Relaxed surfaces of Zr5Al4 (P63/mcm)

Miller indices refer to the conventional cell with roughly a = 8.4 Å, c = 5.8 Å. A slab's termination, or an adsorbate's site, needn't be the most stable one. Unless it was free, the lattice is the bulk crystal's, which may come from another functional.

A (10-10) slab (16 Al and 20 Zr atoms), relaxed in r2SCAN with the first 12 atoms held:
36
Lattice="5.794 0 0 0 8.4405 0 0 0 27.4984" pbc="T T F"
Al 4.346 1.098 12.689
Zr 1.449 1.771 12.689
Al 0 4.22 12.689
Al 2.897 4.22 12.689
Zr 4.346 6.669 12.689
Al 1.449 7.343 12.689
Zr 4.346 2.996 14.81
Zr 1.449 5.445 14.81
Zr 0 0 15.125
Zr 2.897 0 15.125
Al 1.449 2.659 15.393
Al 4.346 5.782 15.393
Zr 1.449 1.183 7.621
Zr 4.346 7.257 7.621
Zr 0 4.22 7.892
Zr 2.897 4.22 7.892
Al 4.346 1.614 8.011
Al 1.449 6.827 8.011
Al 1.449 2.655 10.002
Al 4.346 5.786 10.002
Zr 0 0 10.163
Zr 2.897 0 10.163
Zr 4.346 3.017 10.557
Zr 1.449 5.423 10.557
Al 4.346 1.591 17.276
Al 1.449 6.85 17.276
Zr 0 4.22 17.631
Zr 2.897 4.22 17.631
Zr 1.449 1.16 17.814
Zr 4.346 7.281 17.814
Zr 4.346 2.568 19.911
Zr 1.449 5.873 19.911
Al 1.449 2.866 20.058
Al 4.346 5.574 20.058
Al 0 0 20.24
Al 2.897 0 20.24

A (10-10) slab (16 Al and 20 Zr atoms), relaxed in r2SCAN:
36
Lattice="5.794 0 0 0 8.4405 0 0 0 27.7183" pbc="T T F"
Al 1.449 2.706 7.561
Al 4.346 5.735 7.561
Zr 0 0 7.928
Zr 2.897 0 7.928
Zr 4.346 2.828 7.979
Zr 1.449 5.613 7.979
Al 0 4.22 9.909
Al 2.897 4.22 9.909
Al 4.346 1.097 10.238
Al 1.449 7.343 10.238
Zr 1.449 1.795 10.302
Zr 4.346 6.646 10.302
Zr 4.346 3.18 12.124
Zr 1.449 5.26 12.124
Zr 0 0 12.644
Zr 2.897 0 12.644
Al 1.449 2.57 13.052
Al 4.346 5.871 13.052
Al 4.346 1.651 14.666
Al 1.449 6.79 14.666
Zr 0 4.22 15.075
Zr 2.897 4.22 15.075
Zr 1.449 1.04 15.594
Zr 4.346 7.401 15.594
Zr 4.346 2.426 17.416
Zr 1.449 6.015 17.416
Al 1.449 3.123 17.48
Al 4.346 5.317 17.48
Al 0 0 17.809
Al 2.897 0 17.809
Zr 1.449 1.392 19.739
Zr 4.346 7.048 19.739
Zr 0 4.22 19.79
Zr 2.897 4.22 19.79
Al 4.346 1.515 20.157
Al 1.449 6.926 20.157

A (11-22) slab (40 Al and 50 Zr atoms), relaxed in r2SCAN:
90
Lattice="10.2378 0 0 0 14.6194 0 0 0 25.6997" pbc="T T F"
Al 3.812 0 7.63
Al 6.331 4.8 7.658
Al 6.331 9.819 7.658
Al 6.493 0 7.777
Zr 1.707 1.953 7.753
Zr 1.707 12.667 7.753
Al 8.158 7.31 7.887
Zr 8.294 2.379 8.147
Zr 3.214 4.925 8.118
Zr 3.214 9.694 8.118
Zr 8.294 12.241 8.147
Al 0.309 4.488 8.226
Zr 0.904 7.31 8.178
Al 0.309 10.131 8.226
Zr 5.405 7.31 8.425
Al 10.047 0 8.52
Zr 5.166 2.356 8.677
Zr 5.166 12.264 8.677
Zr 8.247 5.168 9.813
Zr 8.247 9.452 9.813
Al 3.117 7.31 9.896
Al 2.832 2.803 10.195
Al 2.832 11.817 10.195
Zr 2.188 0 10.321
Al 5.026 0 10.276
Zr 7.87 0 10.378
Zr 10.109 2.399 10.356
Zr 10.109 12.22 10.356
Zr 4.958 4.879 10.505
Zr 4.958 9.74 10.505
Al 9.879 7.31 10.604
Al 7.105 2.722 10.862
Zr 1.542 5.25 10.927
Zr 1.542 9.37 10.927
Al 7.105 11.897 10.862
Al 6.747 7.31 10.986
Zr 4.704 2.005 12.291
Zr 4.704 12.614 12.291
Al 0.017 0 12.398
Al 9.523 4.563 12.517
Al 9.523 10.056 12.517
Zr 4.314 7.31 12.563
Al 6.558 0 12.85
Zr 1.439 2.53 12.85
Zr 6.558 4.894 12.85
Al 1.439 7.31 12.85
Zr 6.558 9.726 12.85
Zr 1.439 12.089 12.85
Zr 8.802 7.31 13.137
Al 3.593 4.563 13.182
Al 3.593 10.056 13.182
Al 2.862 0 13.302
Zr 8.412 2.005 13.409
Zr 8.412 12.614 13.409
Al 6.369 7.31 14.713
Al 6.011 2.722 14.837
Zr 1.336 5.25 14.773
Zr 1.336 9.37 14.773
Al 6.011 11.897 14.837
Al 3.237 7.31 15.096
Zr 8.159 4.879 15.195
Zr 8.159 9.74 15.195
Zr 5.246 0 15.322
Zr 3.007 2.399 15.344
Zr 3.007 12.22 15.344
Zr 0.69 0 15.378
Al 8.09 0 15.424
Al 0.047 2.803 15.505
Al 0.047 11.817 15.505
Al 9.999 7.31 15.804
Zr 4.869 5.168 15.886
Zr 4.869 9.452 15.886
Zr 7.951 2.356 17.023
Zr 7.951 12.264 17.023
Al 3.069 0 17.18
Zr 7.711 7.31 17.275
Al 2.57 4.488 17.473
Zr 1.975 7.31 17.522
Al 2.57 10.131 17.473
Zr 4.822 2.379 17.553
Zr 9.902 4.925 17.582
Zr 9.902 9.694 17.582
Zr 4.822 12.241 17.553
Al 4.958 7.31 17.813
Al 6.623 0 17.922
Zr 1.171 1.953 17.947
Zr 1.171 12.667 17.947
Al 6.785 4.8 18.042
Al 6.785 9.819 18.042
Al 9.304 0 18.069

A (10-11) slab (24 Al and 30 Zr atoms), relaxed in r2SCAN with the first 20 atoms held:
54
Lattice="8.4405 0 0 4.2203 9.3275 0 0 0 28.4394" pbc="T T F"
Zr 7.216 6.161 11.858
Al 8.441 3.599 12.041
Zr 1.225 1.037 12.223
Al 6.879 0.58 12.585
Zr 4.22 7.308 12.797
Zr 2.449 4.499 13.176
Al 5.318 4.499 13.176
Zr 4.22 1.69 13.554
Al 6.879 8.418 13.766
Zr 9.665 7.961 14.129
Al 8.441 5.399 14.311
Zr 7.216 2.837 14.493
Al 1.561 2.38 14.856
Zr 4.22 9.108 15.068
Al 3.123 6.298 15.446
Zr 5.991 6.298 15.446
Zr 4.22 3.489 15.824
Al 5.782 0.89 16.037
Zr 2.996 0.433 16.399
Al 8.441 7.198 16.581
Al 4.218 8.998 7.649
Zr 5.703 6.69 7.894
Al 2.909 6.379 8.054
Zr 4.296 3.691 8.346
Al 5.346 0.892 8.653
Zr 2.414 0.968 8.733
Zr 8.49 7.359 9.087
Al 8.105 1.94 9.217
Al 6.953 4.649 9.288
Zr 9.775 4.392 9.562
Zr 11.392 8.571 10.106
Al 5.781 8.127 10.323
Zr 4.244 5.484 10.577
Al 3.123 2.696 10.926
Zr 5.946 2.663 11.006
Zr 8.392 9.219 11.287
Al 9.986 6.577 11.517
Zr 9.581 4.704 16.819
Zr 8.409 1.579 17.337
Al 6.809 4.215 17.379
Al 5.261 8.119 17.669
Zr 10.815 8.106 17.742
Al 2.577 2.682 18.121
Zr 4.115 5.304 18.104
Zr 5.251 2.018 18.705
Zr 7.329 6.725 19.032
Al 10.079 6.003 19.626
Zr 8.649 3.472 19.664
Zr 2.076 0.506 19.783
Al 7.529 0.652 19.988
Al 5.96 4.484 20.136
Al 9.162 8.768 20.055
Zr 4.34 7.246 20.225
Zr 3.214 3.692 20.591

A (0001) slab (16 Al and 20 Zr atoms), relaxed in r2SCAN with the first 18 atoms held:
36
Lattice="8.4405 0 0 -4.2203 7.3097 0 0 0 25.1395" pbc="T T F"
Zr 2.449 0 10.397
Al 5.318 0 10.397
Zr -1.225 2.121 10.397
Al 1.561 2.704 10.397
Al -2.659 4.605 10.397
Zr 2.996 5.189 10.397
Al 0 0 11.846
Zr 4.22 2.437 11.846
Zr 0 4.873 11.846
Al 3.123 0 13.294
Zr 5.991 0 13.294
Zr 1.225 2.121 13.294
Al -1.561 2.704 13.294
Al 2.659 4.605 13.294
Zr -2.996 5.189 13.294
Al 0 0 14.743
Zr 4.22 2.437 14.743
Zr 0 4.873 14.743
Al 3.094 0 7.517
Al -1.547 2.68 7.517
Al 2.673 4.63 7.517
Zr 6.034 0 7.554
Zr 1.203 2.084 7.554
Zr -3.017 5.225 7.554
Zr 4.22 2.437 8.847
Zr 0 4.873 8.847
Al 0 0 8.904
Zr 2.473 0 16.06
Zr -1.237 2.142 16.06
Zr 2.984 5.168 16.06
Al 5.29 0 16.267
Al 1.575 2.729 16.267
Al -2.645 4.581 16.267
Zr 4.22 2.437 17.493
Zr 0 4.873 17.493
Al 0 0 17.58

A (30-34) slab (72 Al and 90 Zr atoms), relaxed in r2SCAN with the first 54 atoms held:
162
Lattice="8.4405 0 0 0 34.0153 0 0 0 25.2833" pbc="T T F"
Zr 5.445 9.641 11.235
Zr 2.996 26.649 11.235
Al 5.782 15.27 11.26
Al 2.659 32.277 11.26
Zr 4.22 0.866 11.397
Zr 2.449 3.701 11.397
Al 5.318 3.701 11.397
Zr 4.22 6.536 11.397
Al 4.22 12.205 11.397
Zr 4.22 17.874 11.397
Al 3.123 20.709 11.397
Zr 5.991 20.709 11.397
Zr 4.22 23.543 11.397
Al 4.22 29.212 11.397
Al 2.659 9.14 11.533
Al 5.782 26.148 11.533
Zr 2.996 14.768 11.558
Zr 5.445 31.776 11.558
Zr 7.216 1.878 12.48
Al 6.879 7.506 12.505
Zr 1.225 18.885 12.48
Al 1.561 24.514 12.505
Al 0 4.441 12.642
Zr 0 10.11 12.642
Al 1.098 12.945 12.642
Zr 6.669 12.945 12.642
Zr 0 15.78 12.642
Al 0 21.449 12.642
Zr 0 27.118 12.642
Zr 1.771 29.953 12.642
Al 7.343 29.953 12.642
Zr 0 32.787 12.642
Al 1.561 1.376 12.778
Zr 1.225 7.005 12.803
Al 6.879 18.384 12.778
Zr 7.216 24.012 12.803
Zr 2.996 11.122 13.725
Al 2.659 16.75 13.75
Zr 5.445 28.129 13.725
Al 5.782 33.758 13.75
Zr 4.22 2.347 13.887
Al 3.123 5.181 13.887
Zr 5.991 5.181 13.887
Zr 4.22 8.016 13.887
Al 4.22 13.685 13.887
Zr 4.22 19.354 13.887
Zr 2.449 22.189 13.887
Al 5.318 22.189 13.887
Zr 4.22 25.024 13.887
Al 4.22 30.693 13.887
Al 5.782 10.62 14.024
Zr 5.445 16.249 14.048
Al 2.659 27.628 14.024
Zr 2.996 33.256 14.048
Al 0.241 1.307 7.614
Al 6.877 4.622 7.606
Al 8.2 18.315 7.614
Al 1.564 21.63 7.606
Al 1.083 9.951 7.684
Zr 1.377 15.951 7.716
Al 7.357 26.958 7.684
Zr 7.064 32.959 7.716
Zr 0.064 7.017 7.805
Zr 0 12.712 7.794
Al 7.056 15.473 7.81
Zr 8.377 24.025 7.805
Zr 0 29.72 7.794
Al 1.384 32.481 7.81
Zr 1.142 4.063 8.015
Zr 6.558 10.121 7.956
Zr 7.299 21.071 8.015
Zr 1.882 27.129 7.956
Al 3.755 11.04 8.256
Al 4.686 28.047 8.256
Al 3.128 2.147 8.818
Zr 6.1 2.165 8.842
Al 2.685 13.655 8.782
Zr 2.341 19.173 8.842
Al 5.313 19.154 8.818
Al 5.756 30.663 8.782
Zr 4.221 4.957 8.899
Zr 3.09 8.262 8.852
Zr 4.207 16.304 8.939
Zr 4.22 21.965 8.899
Zr 5.351 25.27 8.852
Zr 4.234 33.312 8.939
Al 5.835 7.515 8.969
Zr 5.509 13.308 9.031
Al 2.606 24.522 8.969
Zr 2.932 30.315 9.031
Al 1.652 6.058 9.978
Al 6.789 23.066 9.978
Zr 1.228 0.358 10.076
Zr 8.382 8.641 10.124
Zr 7.212 17.366 10.076
Zr 0.058 25.649 10.124
Al 0.003 2.876 10.191
Al 7.323 11.51 10.242
Zr 0.031 14.305 10.161
Al 8.438 19.884 10.191
Al 1.118 28.517 10.242
Zr 8.41 31.312 10.161
Zr 7.31 5.472 10.333
Zr 1.709 11.437 10.264
Al 1.586 16.928 10.339
Zr 1.13 22.479 10.333
Zr 6.732 28.445 10.264
Al 6.854 33.936 10.339
Zr 1.13 3.411 14.95
Al 1.586 8.962 14.945
Zr 7.31 20.418 14.95
Al 6.854 25.97 14.945
Al 7.323 14.38 15.041
Zr 1.709 14.453 15.02
Al 1.118 31.388 15.041
Zr 6.732 31.461 15.02
Al 8.438 6.006 15.093
Zr 0.031 11.585 15.123
Al 0.003 23.014 15.093
Zr 8.41 28.593 15.123
Zr 0.058 0.241 15.159
Zr 7.212 8.524 15.207
Zr 8.382 17.249 15.159
Zr 1.228 25.532 15.207
Al 6.789 2.824 15.305
Al 1.652 19.832 15.305
Al 2.606 1.368 16.314
Zr 4.207 9.586 16.344
Zr 5.509 12.582 16.252
Al 5.835 18.375 16.314
Zr 4.234 26.593 16.344
Zr 2.932 29.59 16.252
Zr 5.351 0.62 16.432
Zr 4.22 3.925 16.384
Zr 2.341 6.717 16.441
Zr 3.09 17.628 16.432
Zr 4.221 20.933 16.384
Zr 6.1 23.725 16.441
Al 5.313 6.736 16.465
Al 2.685 12.235 16.502
Al 3.128 23.743 16.465
Al 5.756 29.243 16.502
Al 3.755 14.85 17.027
Al 4.686 31.858 17.027
Zr 7.299 4.819 17.269
Zr 6.558 15.769 17.327
Zr 1.142 21.827 17.269
Zr 1.882 32.776 17.327
Zr 8.377 1.865 17.478
Al 7.056 10.417 17.474
Zr 0 13.178 17.489
Zr 0.064 18.873 17.478
Al 1.384 27.425 17.474
Zr 0 30.185 17.489
Zr 1.377 9.939 17.567
Al 1.083 15.939 17.599
Zr 7.064 26.947 17.567
Al 7.357 32.947 17.599
Al 1.564 4.26 17.678
Al 8.2 7.575 17.669
Al 6.877 21.268 17.678
Al 0.241 24.583 17.669

A (10-12) slab (32 Al and 40 Zr atoms), relaxed in r2SCAN:
72
Lattice="8.4405 0 0 0 15.7257 0 0 0 25.7728" pbc="T T F"
Al 0.132 15.423 7.779
Al 1.7 3.428 8.015
Al 2.807 10.751 7.987
Zr 5.566 10.389 8.097
Zr 7.524 2.383 8.417
Zr 8.257 5.491 8.431
Zr 4.185 13.326 8.439
Al 5.357 0.507 8.738
Al 7.352 8.331 8.81
Zr 2.465 0.806 8.902
Zr 1.779 8.35 9.033
Zr 4.328 3.251 9.213
Zr 0.004 11.138 9.274
Al 2.514 5.627 9.681
Zr 5.227 6.622 9.659
Al 1.469 13.883 9.665
Zr 7.012 14.152 9.758
Al 4.195 9.216 10.113
Al 0.069 0.769 10.396
Al 6.742 4.328 10.543
Al 5.684 11.831 10.52
Zr 2.788 11.636 10.713
Zr 0.996 3.417 10.891
Zr 4.222 14.547 11.023
Zr 0.084 6.678 11.078
Zr 6.014 1.722 11.431
Al 3.144 1.633 11.57
Zr 6.665 9.383 11.554
Al 1.063 9.488 11.593
Zr 4.131 4.429 11.937
Zr 0.023 12.287 11.969
Zr 3.131 7.639 12.212
Zr 1.414 15.194 12.443
Al 5.853 6.806 12.513
Al 6.979 14.959 12.476
Al 4.19 10.261 12.743
Al 8.41 1.871 13.03
Al 1.633 5.327 13.26
Zr 5.634 12.664 13.33
Al 2.758 12.899 13.296
Zr 7.351 4.494 13.561
Zr 8.351 7.703 13.835
Zr 4.243 15.571 13.803
Al 5.283 2.645 14.179
Zr 2.444 2.749 14.219
Al 7.364 10.5 14.202
Zr 1.794 10.411 14.342
Zr 4.305 5.454 14.694
Zr 0.002 13.311 14.75
Zr 5.216 8.715 14.882
Zr 7.008 0.496 15.06
Al 2.522 7.805 15.23
Al 1.464 0.301 15.253
Al 4.289 11.363 15.377
Al 8.415 2.916 15.66
Zr 2.792 13.706 16.014
Zr 1.006 5.511 16.113
Al 6.734 6.505 16.092
Al 5.689 13.975 16.107
Zr 4.225 0.994 16.498
Zr 0.107 8.882 16.56
Zr 5.999 3.782 16.74
Zr 6.685 11.327 16.871
Al 3.132 3.802 16.962
Al 1.137 11.626 17.034
Zr 4.036 6.642 17.341
Zr 8.405 14.532 17.334
Zr 3.304 9.749 17.356
Zr 1.345 1.744 17.676
Al 7.027 1.381 17.786
Al 5.921 8.704 17.758
Al 4.353 12.435 17.994
